Relaxed structures from a DFT study of an adlayer of atomic P on Si-terminated tetragonal MoSi2(112)

They can include metastable forms and reference structures, such as a clean host or a free molecule. Learned potentials proposed many of the starting structures, and made any amorphous part.

A slab (Mo24P9Si60), relaxed in rev-vdW-DF2 with the first 48 atoms held:
93
Lattice="12.8556 0 0 -3.222 9.6417 0 0 0 25" pbc="T T F"
Si 3.178 3.18 6
Si 9.606 3.18 6
Si -0.039 6.394 6
Si 6.389 6.394 6
Si 3.172 9.608 6
Si 9.6 9.608 6
Si 5.609 2.397 6.673
Si 12.036 2.397 6.673
Si 2.392 5.611 6.673
Si 8.82 5.611 6.673
Si -0.825 8.825 6.673
Si 5.603 8.825 6.673
Mo 1.581 1.583 7.321
Mo 8.009 1.583 7.321
Mo 4.793 4.797 7.321
Mo 11.22 4.797 7.321
Mo 1.576 8.011 7.321
Mo 8.004 8.011 7.321
Si 3.982 0.769 7.968
Si 10.41 0.769 7.968
Si 0.765 3.983 7.968
Si 7.193 3.983 7.968
Si 3.977 7.197 7.968
Si 10.404 7.197 7.968
Si 3.196 3.199 8.641
Si 9.624 3.199 8.641
Si -0.02 6.413 8.641
Si 6.407 6.413 8.641
Si 3.191 9.627 8.641
Si 9.619 9.627 8.641
Mo 5.597 2.385 9.289
Mo 12.024 2.385 9.289
Mo 2.38 5.599 9.289
Mo 8.808 5.599 9.289
Mo -0.836 8.813 9.289
Mo 5.591 8.813 9.289
Si 1.57 1.571 9.937
Si 7.997 1.571 9.937
Si 4.781 4.785 9.937
Si 11.209 4.785 9.937
Si 1.564 7.999 9.937
Si 7.992 7.999 9.937
Si 4 0.787 10.609
Si 10.428 0.787 10.609
Si 0.784 4.001 10.609
Si 7.212 4.001 10.609
Si 3.995 7.215 10.609
Si 10.423 7.215 10.609
Mo 9.627 3.208 11.217
Mo 3.182 3.196 11.291
Mo -0.015 6.42 11.304
Mo 6.407 6.395 11.33
Mo 3.189 9.617 11.33
Mo 9.633 9.626 11.318
Si 12.028 2.414 11.836
Si 5.591 2.38 11.919
Si 2.396 5.62 11.928
Si -0.833 8.829 11.9
Si 5.603 8.823 11.935
Si 8.803 5.539 11.979
Si 8.06 1.614 12.436
Si 11.223 4.844 12.513
Si 1.596 7.981 12.614
Si 8.034 8.022 12.585
Si 1.553 1.619 12.657
Si 4.78 4.762 12.666
Mo 10.428 0.871 13.095
Mo 0.759 3.988 13.15
Mo 4.016 0.758 13.233
Mo 4.062 7.208 13.236
Mo 10.401 7.212 13.184
Mo 7.246 3.895 13.26
Si 6.388 0.117 13.881
Si 12.573 0.078 13.921
Si 3.002 3.295 13.912
Si -0.232 6.506 13.942
Si 6.419 6.502 13.963
Si 11.802 2.775 14.319
Si 9.26 2.664 14.37
Si -0.92 9.019 14.45
Si 5.409 2.75 14.538
Si 2.527 5.544 14.548
Si 6.115 8.783 14.496
Si 9.331 5.443 14.642
P 1.123 8.326 14.938
P 7.314 1.823 15.198
P 0.536 5.163 15.506
P 7.305 5.201 15.549
P 3.645 1.981 15.583
P 4.369 6.287 15.635
P -2.721 8.49 15.564
P 4.147 8.49 15.663
P 10.44 3.799 15.885

A slab (Mo24P12Si60), relaxed in rev-vdW-DF2 with the first 48 atoms held:
96
Lattice="12.8556 0 0 -3.222 9.6417 0 0 0 25" pbc="T T F"
Si 3.178 3.18 6
Si 9.606 3.18 6
Si -0.039 6.394 6
Si 6.389 6.394 6
Si 3.172 9.608 6
Si 9.6 9.608 6
Si 5.609 2.397 6.673
Si 12.036 2.397 6.673
Si 2.392 5.611 6.673
Si 8.82 5.611 6.673
Si -0.825 8.825 6.673
Si 5.603 8.825 6.673
Mo 1.581 1.583 7.321
Mo 8.009 1.583 7.321
Mo 4.793 4.797 7.321
Mo 11.22 4.797 7.321
Mo 1.576 8.011 7.321
Mo 8.004 8.011 7.321
Si 3.982 0.769 7.968
Si 10.41 0.769 7.968
Si 0.765 3.983 7.968
Si 7.193 3.983 7.968
Si 3.977 7.197 7.968
Si 10.404 7.197 7.968
Si 3.196 3.199 8.641
Si 9.624 3.199 8.641
Si -0.02 6.413 8.641
Si 6.407 6.413 8.641
Si 3.191 9.627 8.641
Si 9.619 9.627 8.641
Mo 5.597 2.385 9.289
Mo 12.024 2.385 9.289
Mo 2.38 5.599 9.289
Mo 8.808 5.599 9.289
Mo -0.836 8.813 9.289
Mo 5.591 8.813 9.289
Si 1.57 1.571 9.937
Si 7.997 1.571 9.937
Si 4.781 4.785 9.937
Si 11.209 4.785 9.937
Si 1.564 7.999 9.937
Si 7.992 7.999 9.937
Si 4 0.787 10.609
Si 10.428 0.787 10.609
Si 0.784 4.001 10.609
Si 7.212 4.001 10.609
Si 3.995 7.215 10.609
Si 10.423 7.215 10.609
Mo 6.382 6.417 11.241
Mo 9.611 9.62 11.197
Mo 3.207 3.22 11.296
Mo 9.635 3.194 11.331
Mo -0.023 6.425 11.304
Mo 3.202 9.601 11.355
Si 12.048 2.347 11.884
Si 2.403 5.595 11.899
Si 8.813 5.638 11.937
Si 5.607 8.802 11.88
Si 5.599 2.413 11.995
Si -0.887 8.841 11.994
Si 1.587 1.586 12.468
Si 8.068 8.04 12.533
Si 8.018 1.637 12.593
Si 4.836 4.778 12.596
Si 11.188 4.868 12.616
Si 1.541 8.054 12.605
Mo 3.919 0.826 13.136
Mo 0.774 4.007 13.111
Mo 7.209 4.073 13.105
Mo 10.478 0.752 13.182
Mo 10.349 7.267 13.212
Mo 3.982 7.179 13.307
Si 6.469 6.323 13.805
Si 0.031 6.313 13.913
Si 2.962 2.93 13.956
Si 9.896 3.111 13.966
Si 3.337 9.594 13.987
Si -0.407 2.018 14.395
Si 2.421 5.463 14.48
Si 5.969 8.663 14.477
Si -1.049 9.277 14.607
Si 8.69 6.112 14.76
Si 8.959 8.98 14.778
P 8.52 1.133 14.878
P 1.875 7.619 14.934
P -1.019 4.079 15.03
Si 6.129 3.177 15.096
P 5.21 1.073 15.398
P 8.46 3.939 15.501
P -1.249 7.204 15.51
P 5.057 6.409 15.613
P 0.689 0.793 15.924
P 3.035 3.935 15.999
P 8.313 7.541 16.518
P 5.083 4.489 16.687
P 6.129 8.019 16.682

A slab (Mo24P12Si60), relaxed in rev-vdW-DF2 with the first 48 atoms held:
96
Lattice="12.8556 0 0 -3.222 9.6417 0 0 0 25" pbc="T T F"
Si 3.178 3.18 6
Si 9.606 3.18 6
Si -0.039 6.394 6
Si 6.389 6.394 6
Si 3.172 9.608 6
Si 9.6 9.608 6
Si 5.609 2.397 6.673
Si 12.036 2.397 6.673
Si 2.392 5.611 6.673
Si 8.82 5.611 6.673
Si -0.825 8.825 6.673
Si 5.603 8.825 6.673
Mo 1.581 1.583 7.321
Mo 8.009 1.583 7.321
Mo 4.793 4.797 7.321
Mo 11.22 4.797 7.321
Mo 1.576 8.011 7.321
Mo 8.004 8.011 7.321
Si 3.982 0.769 7.968
Si 10.41 0.769 7.968
Si 0.765 3.983 7.968
Si 7.193 3.983 7.968
Si 3.977 7.197 7.968
Si 10.404 7.197 7.968
Si 3.196 3.199 8.641
Si 9.624 3.199 8.641
Si -0.02 6.413 8.641
Si 6.407 6.413 8.641
Si 3.191 9.627 8.641
Si 9.619 9.627 8.641
Mo 5.597 2.385 9.289
Mo 12.024 2.385 9.289
Mo 2.38 5.599 9.289
Mo 8.808 5.599 9.289
Mo -0.836 8.813 9.289
Mo 5.591 8.813 9.289
Si 1.57 1.571 9.937
Si 7.997 1.571 9.937
Si 4.781 4.785 9.937
Si 11.209 4.785 9.937
Si 1.564 7.999 9.937
Si 7.992 7.999 9.937
Si 4 0.787 10.609
Si 10.428 0.787 10.609
Si 0.784 4.001 10.609
Si 7.212 4.001 10.609
Si 3.995 7.215 10.609
Si 10.423 7.215 10.609
Mo 3.196 3.204 11.211
Mo 6.383 6.423 11.243
Mo 9.611 9.625 11.19
Mo 9.637 3.19 11.338
Mo -0.009 6.435 11.324
Mo 3.19 9.604 11.364
Si 12.052 2.338 11.894
Si 2.409 5.553 11.914
Si 8.823 5.631 11.944
Si 5.599 8.801 11.88
Si 5.547 2.426 12
Si -0.893 8.858 11.995
Si 1.619 1.649 12.403
Si 8.052 8.033 12.49
Si 7.997 1.636 12.585
Si 4.841 4.784 12.561
Si 11.212 4.866 12.618
Si 1.52 8.099 12.652
Mo 7.192 4.061 13.085
Mo 10.474 0.751 13.186
Mo 3.849 0.88 13.204
Mo 0.747 3.978 13.151
Mo 10.351 7.286 13.2
Mo 4.01 7.167 13.333
Si 6.508 6.304 13.819
Si 0.098 6.313 13.937
Si 9.828 3.144 13.969
Si 3.327 9.589 13.996
Si 2.488 5.353 14.445
Si -0.497 2.02 14.453
Si 5.926 8.698 14.492
Si 2.347 2.446 14.646
Si 9.003 9.024 14.618
Si -1.093 9.18 14.589
Si 8.721 6.234 14.83
P 8.484 1.179 14.878
Si 6.063 3.164 15.049
P 1.94 7.521 14.957
P -1.066 4.086 15.06
P 5.189 1.036 15.42
P 8.418 4.041 15.504
P -1.253 7.119 15.52
P 5.125 6.409 15.642
P 0.898 0.999 15.971
P 2.951 4.065 16.205
P 8.404 7.759 16.537
P 5.09 4.46 16.697
P 6.17 8.075 16.691

A slab (Mo24P12Si60), relaxed in rev-vdW-DF2 with the first 48 atoms held:
96
Lattice="12.8556 0 0 -3.222 9.6417 0 0 0 25" pbc="T T F"
Si 3.178 3.18 6
Si 9.606 3.18 6
Si -0.039 6.394 6
Si 6.389 6.394 6
Si 3.172 9.608 6
Si 9.6 9.608 6
Si 5.609 2.397 6.673
Si 12.036 2.397 6.673
Si 2.392 5.611 6.673
Si 8.82 5.611 6.673
Si -0.825 8.825 6.673
Si 5.603 8.825 6.673
Mo 1.581 1.583 7.321
Mo 8.009 1.583 7.321
Mo 4.793 4.797 7.321
Mo 11.22 4.797 7.321
Mo 1.576 8.011 7.321
Mo 8.004 8.011 7.321
Si 3.982 0.769 7.968
Si 10.41 0.769 7.968
Si 0.765 3.983 7.968
Si 7.193 3.983 7.968
Si 3.977 7.197 7.968
Si 10.404 7.197 7.968
Si 3.196 3.199 8.641
Si 9.624 3.199 8.641
Si -0.02 6.413 8.641
Si 6.407 6.413 8.641
Si 3.191 9.627 8.641
Si 9.619 9.627 8.641
Mo 5.597 2.385 9.289
Mo 12.024 2.385 9.289
Mo 2.38 5.599 9.289
Mo 8.808 5.599 9.289
Mo -0.836 8.813 9.289
Mo 5.591 8.813 9.289
Si 1.57 1.571 9.937
Si 7.997 1.571 9.937
Si 4.781 4.785 9.937
Si 11.209 4.785 9.937
Si 1.564 7.999 9.937
Si 7.992 7.999 9.937
Si 4 0.787 10.609
Si 10.428 0.787 10.609
Si 0.784 4.001 10.609
Si 7.212 4.001 10.609
Si 3.995 7.215 10.609
Si 10.423 7.215 10.609
Mo 9.626 9.611 11.244
Mo 3.174 3.225 11.313
Mo 9.643 3.203 11.304
Mo -0.018 6.402 11.342
Mo 6.376 6.425 11.271
Mo 3.189 9.617 11.347
Si 12.01 2.399 11.882
Si 2.383 5.592 11.92
Si -0.82 8.812 11.903
Si 5.595 8.803 11.936
Si 5.575 2.409 11.988
Si 8.805 5.594 11.96
Si 1.595 1.608 12.454
Si 11.17 4.868 12.49
Si 8.026 8.02 12.477
Si 8.019 1.648 12.583
Si 4.827 4.806 12.618
Si 1.555 8.079 12.574
Mo 7.188 4.034 13.111
Mo 10.483 0.775 13.157
Mo 3.974 0.853 13.197
Mo 10.361 7.246 13.249
Mo 0.771 3.99 13.268
Mo 3.905 7.213 13.275
Si 6.54 6.369 13.781
Si 6.512 0.034 13.922
Si 0.049 6.419 13.929
Si 9.665 2.986 13.987
Si 3.082 3.069 13.994
Si -0.187 1.6 14.195
Si -1.593 9.424 14.215
Si 2.423 5.578 14.53
Si 8.713 8.837 14.608
Si 5.554 9.385 14.596
P -1.309 4.262 14.838
Si 8.636 6.194 14.874
P 1.759 7.704 14.956
Si 6.079 3.377 15.155
P 3.037 1.033 15.544
P 5.107 6.745 15.478
P 5.354 1.158 15.594
P 8.393 3.956 15.581
P -1.473 6.365 15.565
P 0.286 3.133 15.753
P 3.185 4.159 16.085
P 8.23 7.858 16.586
P 5.175 4.855 16.672
P 6.025 8.348 16.656

A slab (Mo24P12Si60), relaxed in rev-vdW-DF2 with the first 48 atoms held:
96
Lattice="12.8556 0 0 -3.222 9.6417 0 0 0 25" pbc="T T F"
Si 3.178 3.18 6
Si 9.606 3.18 6
Si -0.039 6.394 6
Si 6.389 6.394 6
Si 3.172 9.608 6
Si 9.6 9.608 6
Si 5.609 2.397 6.673
Si 12.036 2.397 6.673
Si 2.392 5.611 6.673
Si 8.82 5.611 6.673
Si -0.825 8.825 6.673
Si 5.603 8.825 6.673
Mo 1.581 1.583 7.321
Mo 8.009 1.583 7.321
Mo 4.793 4.797 7.321
Mo 11.22 4.797 7.321
Mo 1.576 8.011 7.321
Mo 8.004 8.011 7.321
Si 3.982 0.769 7.968
Si 10.41 0.769 7.968
Si 0.765 3.983 7.968
Si 7.193 3.983 7.968
Si 3.977 7.197 7.968
Si 10.404 7.197 7.968
Si 3.196 3.199 8.641
Si 9.624 3.199 8.641
Si -0.02 6.413 8.641
Si 6.407 6.413 8.641
Si 3.191 9.627 8.641
Si 9.619 9.627 8.641
Mo 5.597 2.385 9.289
Mo 12.024 2.385 9.289
Mo 2.38 5.599 9.289
Mo 8.808 5.599 9.289
Mo -0.836 8.813 9.289
Mo 5.591 8.813 9.289
Si 1.57 1.571 9.937
Si 7.997 1.571 9.937
Si 4.781 4.785 9.937
Si 11.209 4.785 9.937
Si 1.564 7.999 9.937
Si 7.992 7.999 9.937
Si 4 0.787 10.609
Si 10.428 0.787 10.609
Si 0.784 4.001 10.609
Si 7.212 4.001 10.609
Si 3.995 7.215 10.609
Si 10.423 7.215 10.609
Mo 9.621 9.616 11.245
Mo 3.179 3.233 11.319
Mo 9.642 3.2 11.304
Mo -0.013 6.406 11.341
Mo 6.369 6.418 11.282
Mo 3.193 9.612 11.337
Si 12.012 2.401 11.878
Si 2.389 5.605 11.919
Si -0.829 8.798 11.9
Si 5.596 8.797 11.923
Si 5.583 2.391 11.989
Si 8.797 5.596 11.966
Si 1.584 1.627 12.472
Si 11.167 4.878 12.483
Si 8.024 8.028 12.479
Si 8.028 1.633 12.584
Si 4.817 4.785 12.638
Si 1.58 8.078 12.578
Mo 10.484 0.776 13.15
Mo 7.201 4.019 13.114
Mo 3.931 0.833 13.206
Mo 10.346 7.257 13.241
Mo 0.772 4.013 13.261
Mo 3.927 7.21 13.309
Si 6.532 6.345 13.797
Si 6.542 0.072 13.93
Si 3.111 3.054 13.929
Si 0.059 6.426 13.924
Si 9.663 2.992 13.973
Si -0.23 1.633 14.217
Si -1.66 9.508 14.174
Si 2.448 5.483 14.571
Si 8.742 8.874 14.62
Si 5.582 9.3 14.554
P -1.322 4.297 14.828
Si 8.637 6.247 14.882
P 1.803 7.627 14.99
Si 6.189 3.498 15.23
P 5.293 1.297 15.356
P 5.1 6.702 15.515
P 0.234 9.525 15.508
P 8.454 4.007 15.601
P -1.465 6.404 15.553
P 0.257 3.167 15.762
P 3.22 3.998 16.059
P 8.238 7.88 16.595
P 6.025 8.335 16.644
P 5.145 4.836 16.735

A slab (Mo24P15Si60), relaxed in rev-vdW-DF2 with the first 48 atoms held:
99
Lattice="12.8556 0 0 -3.222 9.6417 0 0 0 25" pbc="T T F"
Si 3.178 3.18 6
Si 9.606 3.18 6
Si -0.039 6.394 6
Si 6.389 6.394 6
Si 3.172 9.608 6
Si 9.6 9.608 6
Si 5.609 2.397 6.673
Si 12.036 2.397 6.673
Si 2.392 5.611 6.673
Si 8.82 5.611 6.673
Si -0.825 8.825 6.673
Si 5.603 8.825 6.673
Mo 1.581 1.583 7.321
Mo 8.009 1.583 7.321
Mo 4.793 4.797 7.321
Mo 11.22 4.797 7.321
Mo 1.576 8.011 7.321
Mo 8.004 8.011 7.321
Si 3.982 0.769 7.968
Si 10.41 0.769 7.968
Si 0.765 3.983 7.968
Si 7.193 3.983 7.968
Si 3.977 7.197 7.968
Si 10.404 7.197 7.968
Si 3.196 3.199 8.641
Si 9.624 3.199 8.641
Si -0.02 6.413 8.641
Si 6.407 6.413 8.641
Si 3.191 9.627 8.641
Si 9.619 9.627 8.641
Mo 5.597 2.385 9.289
Mo 12.024 2.385 9.289
Mo 2.38 5.599 9.289
Mo 8.808 5.599 9.289
Mo -0.836 8.813 9.289
Mo 5.591 8.813 9.289
Si 1.57 1.571 9.937
Si 7.997 1.571 9.937
Si 4.781 4.785 9.937
Si 11.209 4.785 9.937
Si 1.564 7.999 9.937
Si 7.992 7.999 9.937
Si 4 0.787 10.609
Si 10.428 0.787 10.609
Si 0.784 4.001 10.609
Si 7.212 4.001 10.609
Si 3.995 7.215 10.609
Si 10.423 7.215 10.609
Mo 6.379 6.42 11.249
Mo 9.612 9.62 11.219
Mo 3.178 3.211 11.315
Mo 9.638 3.221 11.326
Mo -0.008 6.416 11.33
Mo 3.199 9.594 11.305
Si 2.391 5.584 11.91
Si 8.781 5.638 11.936
Si -0.831 8.816 11.888
Si 5.588 8.814 11.871
Si 12.03 2.343 11.979
Si 5.597 2.382 11.988
Si 7.973 1.636 12.548
Si 11.171 4.924 12.487
Si 8.026 8.069 12.522
Si 1.511 1.565 12.637
Si 4.833 4.778 12.576
Si 1.587 8.072 12.585
Mo 7.187 4.067 13.099
Mo 3.987 0.781 13.17
Mo 10.342 0.791 13.187
Mo 10.335 7.294 13.215
Mo 0.816 4.047 13.304
Mo 4.017 7.158 13.285
Si 6.449 6.337 13.801
Si 3.203 2.985 13.859
Si 9.831 3.123 13.918
Si 0.137 6.472 13.889
Si 3.286 9.548 13.909
Si -1.568 9.448 14.242
Si 2.532 5.438 14.536
Si 5.857 8.71 14.478
Si 8.622 6.108 14.733
P 8.32 1.146 14.821
Si 8.849 8.844 14.767
P -1.236 4.417 14.866
Si 0.636 2.048 15.02
P 1.986 7.529 14.999
Si 6.205 3.426 15.188
P 5.369 1.244 15.366
P 11.476 1.216 15.471
P 8.509 3.968 15.524
P -1.444 6.553 15.462
P 3.59 0.013 15.721
P 5.011 6.563 15.706
P 3.323 3.892 15.969
P 0.58 4.046 16.009
P 1.669 0.646 16.479
P 8.355 7.516 16.534
P 6.191 8.14 16.689
P 5.204 4.661 16.798

A slab (Mo24P15Si60), relaxed in rev-vdW-DF2 with the first 48 atoms held:
99
Lattice="12.8556 0 0 -3.222 9.6417 0 0 0 25" pbc="T T F"
Si 3.178 3.18 6
Si 9.606 3.18 6
Si -0.039 6.394 6
Si 6.389 6.394 6
Si 3.172 9.608 6
Si 9.6 9.608 6
Si 5.609 2.397 6.673
Si 12.036 2.397 6.673
Si 2.392 5.611 6.673
Si 8.82 5.611 6.673
Si -0.825 8.825 6.673
Si 5.603 8.825 6.673
Mo 1.581 1.583 7.321
Mo 8.009 1.583 7.321
Mo 4.793 4.797 7.321
Mo 11.22 4.797 7.321
Mo 1.576 8.011 7.321
Mo 8.004 8.011 7.321
Si 3.982 0.769 7.968
Si 10.41 0.769 7.968
Si 0.765 3.983 7.968
Si 7.193 3.983 7.968
Si 3.977 7.197 7.968
Si 10.404 7.197 7.968
Si 3.196 3.199 8.641
Si 9.624 3.199 8.641
Si -0.02 6.413 8.641
Si 6.407 6.413 8.641
Si 3.191 9.627 8.641
Si 9.619 9.627 8.641
Mo 5.597 2.385 9.289
Mo 12.024 2.385 9.289
Mo 2.38 5.599 9.289
Mo 8.808 5.599 9.289
Mo -0.836 8.813 9.289
Mo 5.591 8.813 9.289
Si 1.57 1.571 9.937
Si 7.997 1.571 9.937
Si 4.781 4.785 9.937
Si 11.209 4.785 9.937
Si 1.564 7.999 9.937
Si 7.992 7.999 9.937
Si 4 0.787 10.609
Si 10.428 0.787 10.609
Si 0.784 4.001 10.609
Si 7.212 4.001 10.609
Si 3.995 7.215 10.609
Si 10.423 7.215 10.609
Mo 3.177 3.195 11.245
Mo 6.38 6.418 11.236
Mo 9.624 9.635 11.236
Mo 9.651 3.183 11.328
Mo -0.011 6.406 11.326
Mo 3.179 9.617 11.335
Si 12.02 2.373 11.879
Si 2.392 5.585 11.893
Si 8.792 5.642 11.937
Si 5.61 8.795 11.879
Si 5.597 2.4 11.959
Si -0.889 8.834 12.016
Si 1.68 1.586 12.517
Si 8.047 8.044 12.505
Si 7.991 1.654 12.577
Si 4.821 4.768 12.578
Si 11.164 4.866 12.628
Si 1.552 8.061 12.56
Mo 7.18 4.058 13.053
Mo 10.311 7.247 13.212
Mo 10.468 0.729 13.277
Mo 3.977 0.841 13.292
Mo 0.792 3.966 13.293
Mo 3.985 7.177 13.25
Si 3.29 3.192 13.798
Si 6.429 6.291 13.818
Si 9.658 3.245 13.897
Si 0.14 6.35 13.885
Si 3.356 9.528 13.877
Si -0.167 1.798 14.262
Si 2.552 5.468 14.54
Si 5.901 8.613 14.508
Si -1.073 9.036 14.558
P 8.364 1.07 14.832
Si 8.626 6.209 14.845
Si 8.889 8.876 14.768
P -1.217 4.189 14.937
P 1.9 7.626 14.877
Si 6.038 3.267 15.015
P 10.891 2.092 15.539
P 8.335 4.058 15.524
P -1.202 7.01 15.516
P 5.684 1.084 15.629
P 4.933 6.269 15.626
P 3.525 1.056 15.842
P 0.764 0.583 15.88
P 1.454 4.121 15.964
P 8.19 7.6 16.619
P 5.081 4.37 16.737
P 5.967 7.947 16.712
P 3.187 3.087 16.891

A slab (Mo24P18Si60), relaxed in rev-vdW-DF2 with the first 48 atoms held:
102
Lattice="12.8556 0 0 -3.222 9.6417 0 0 0 25" pbc="T T F"
Si 3.178 3.18 6
Si 9.606 3.18 6
Si -0.039 6.394 6
Si 6.389 6.394 6
Si 3.172 9.608 6
Si 9.6 9.608 6
Si 5.609 2.397 6.673
Si 12.036 2.397 6.673
Si 2.392 5.611 6.673
Si 8.82 5.611 6.673
Si -0.825 8.825 6.673
Si 5.603 8.825 6.673
Mo 1.581 1.583 7.321
Mo 8.009 1.583 7.321
Mo 4.793 4.797 7.321
Mo 11.22 4.797 7.321
Mo 1.576 8.011 7.321
Mo 8.004 8.011 7.321
Si 3.982 0.769 7.968
Si 10.41 0.769 7.968
Si 0.765 3.983 7.968
Si 7.193 3.983 7.968
Si 3.977 7.197 7.968
Si 10.404 7.197 7.968
Si 3.196 3.199 8.641
Si 9.624 3.199 8.641
Si -0.02 6.413 8.641
Si 6.407 6.413 8.641
Si 3.191 9.627 8.641
Si 9.619 9.627 8.641
Mo 5.597 2.385 9.289
Mo 12.024 2.385 9.289
Mo 2.38 5.599 9.289
Mo 8.808 5.599 9.289
Mo -0.836 8.813 9.289
Mo 5.591 8.813 9.289
Si 1.57 1.571 9.937
Si 7.997 1.571 9.937
Si 4.781 4.785 9.937
Si 11.209 4.785 9.937
Si 1.564 7.999 9.937
Si 7.992 7.999 9.937
Si 4 0.787 10.609
Si 10.428 0.787 10.609
Si 0.784 4.001 10.609
Si 7.212 4.001 10.609
Si 3.995 7.215 10.609
Si 10.423 7.215 10.609
Mo 3.198 3.199 11.276
Mo 9.626 3.199 11.277
Mo -0.019 6.413 11.277
Mo 6.41 6.413 11.276
Mo 3.193 9.627 11.277
Mo 9.621 9.627 11.276
Si 5.588 2.391 12.007
Si 12.015 2.391 12.007
Si 2.371 5.605 12.007
Si 8.798 5.605 12.007
Si -0.846 8.819 12.007
Si 5.582 8.819 12.007
Si 1.64 1.592 12.601
Si 8.068 1.591 12.601
Si -1.576 4.805 12.601
Si 4.851 4.806 12.601
Si 1.635 8.019 12.602
Si 8.062 8.019 12.601
Mo 4.012 0.751 13.153
Mo 10.441 0.751 13.152
Mo 0.796 3.965 13.153
Mo 7.224 3.966 13.152
Mo 4.008 7.179 13.153
Mo 10.435 7.179 13.152
Si 6.324 0.248 13.833
Si 12.752 0.247 13.832
Si 3.108 3.46 13.832
Si 9.535 3.463 13.833
Si -0.109 6.676 13.833
Si 6.319 6.675 13.833
Si 0.501 2.28 15.001
Si 6.928 2.28 15.001
Si 3.711 5.494 15.001
Si 10.14 5.494 15.002
Si 0.496 8.708 15.002
Si 6.923 8.708 15.001
P 3.757 1.9 15.315
P 10.185 1.9 15.313
P 0.541 5.114 15.314
P 6.968 5.114 15.314
P -2.676 8.328 15.313
P 3.752 8.328 15.315
P 2.035 1.662 16.628
P 8.463 1.664 16.626
P -1.181 4.876 16.627
P 5.246 4.877 16.627
P 2.03 8.089 16.627
P 8.458 8.091 16.627
P 5.32 2.592 16.659
P 11.747 2.591 16.659
P 2.103 5.805 16.659
P 8.531 5.806 16.659
P -1.113 9.018 16.66
P 5.314 9.021 16.658

A slab (Mo24P18Si60), relaxed in rev-vdW-DF2 with the first 48 atoms held:
102
Lattice="12.8556 0 0 -3.222 9.6417 0 0 0 25" pbc="T T F"
Si 3.178 3.18 6
Si 9.606 3.18 6
Si -0.039 6.394 6
Si 6.389 6.394 6
Si 3.172 9.608 6
Si 9.6 9.608 6
Si 5.609 2.397 6.673
Si 12.036 2.397 6.673
Si 2.392 5.611 6.673
Si 8.82 5.611 6.673
Si -0.825 8.825 6.673
Si 5.603 8.825 6.673
Mo 1.581 1.583 7.321
Mo 8.009 1.583 7.321
Mo 4.793 4.797 7.321
Mo 11.22 4.797 7.321
Mo 1.576 8.011 7.321
Mo 8.004 8.011 7.321
Si 3.982 0.769 7.968
Si 10.41 0.769 7.968
Si 0.765 3.983 7.968
Si 7.193 3.983 7.968
Si 3.977 7.197 7.968
Si 10.404 7.197 7.968
Si 3.196 3.199 8.641
Si 9.624 3.199 8.641
Si -0.02 6.413 8.641
Si 6.407 6.413 8.641
Si 3.191 9.627 8.641
Si 9.619 9.627 8.641
Mo 5.597 2.385 9.289
Mo 12.024 2.385 9.289
Mo 2.38 5.599 9.289
Mo 8.808 5.599 9.289
Mo -0.836 8.813 9.289
Mo 5.591 8.813 9.289
Si 1.57 1.571 9.937
Si 7.997 1.571 9.937
Si 4.781 4.785 9.937
Si 11.209 4.785 9.937
Si 1.564 7.999 9.937
Si 7.992 7.999 9.937
Si 4 0.787 10.609
Si 10.428 0.787 10.609
Si 0.784 4.001 10.609
Si 7.212 4.001 10.609
Si 3.995 7.215 10.609
Si 10.423 7.215 10.609
Mo 3.194 3.197 11.331
Mo 9.626 3.179 11.287
Mo -0.028 6.41 11.305
Mo 6.377 6.411 11.266
Mo -3.216 9.621 11.308
Mo 3.184 9.629 11.255
Si -0.764 8.757 11.799
Si 8.783 5.594 11.932
Si 5.607 8.792 11.918
Si 5.589 2.42 11.978
Si 12.017 2.367 11.987
Si 2.363 5.591 12.05
Si 1.501 1.695 12.491
Si 8.044 1.67 12.528
Si 1.632 8.046 12.524
Si 8.028 8.022 12.501
Si 4.816 4.829 12.59
Si 11.187 4.822 12.61
Mo 7.19 4.059 13.14
Mo 10.413 0.729 13.24
Mo 3.961 0.79 13.215
Mo 0.776 4.036 13.249
Mo 3.989 7.236 13.226
Mo 10.356 7.215 13.195
Si 6.52 0.035 13.701
Si 3.072 3.038 13.908
Si 0.072 6.5 13.878
Si -1.669 9.445 13.883
Si 9.999 3.216 13.953
Si 6.268 6.22 14.019
Si 5.897 8.593 14.585
P 8.353 1.1 14.803
Si 8.588 6.225 14.765
Si 8.797 8.976 14.767
P 5.412 1.327 15.184
Si 0.655 2.419 15.267
Si 6.4 3.395 15.324
P -0.625 4.696 15.318
Si 3.305 6.038 15.408
P 11.269 1.911 15.457
P 8.626 4.078 15.531
P -1.692 6.614 15.508
P 0.964 7.89 15.605
P 3.175 8.398 15.554
P 3.439 0.403 15.673
P 0.936 0.295 16.003
P 3.436 3.821 16.061
P 5.455 6.118 16.262
P 8.36 7.632 16.609
P 6.191 8.102 16.897
P 5.39 4.122 17.237
P 1.8 6.575 17.18
P 1.654 3.196 17.262
P 0.315 4.962 17.337
